Relaxed crystal structures

MnFe3C (Pm-3m), relaxed in r2SCAN:
{"group": "Pm-3m", "cell": {"a": 3.854}, "sites": [["Mn", "1a", 0, 0, 0], ["Fe", "3c", 0, 0.5, 0.5], ["C", "1b", 0.5, 0.5, 0.5]]}

MnFe3C (Pm-3m), relaxed in OFR2:
{"group": "Pm-3m", "cell": {"a": 3.709}, "sites": [["Mn", "1a", 0, 0, 0], ["Fe", "3c", 0, 0.5, 0.5], ["C", "1b", 0.5, 0.5, 0.5]]}
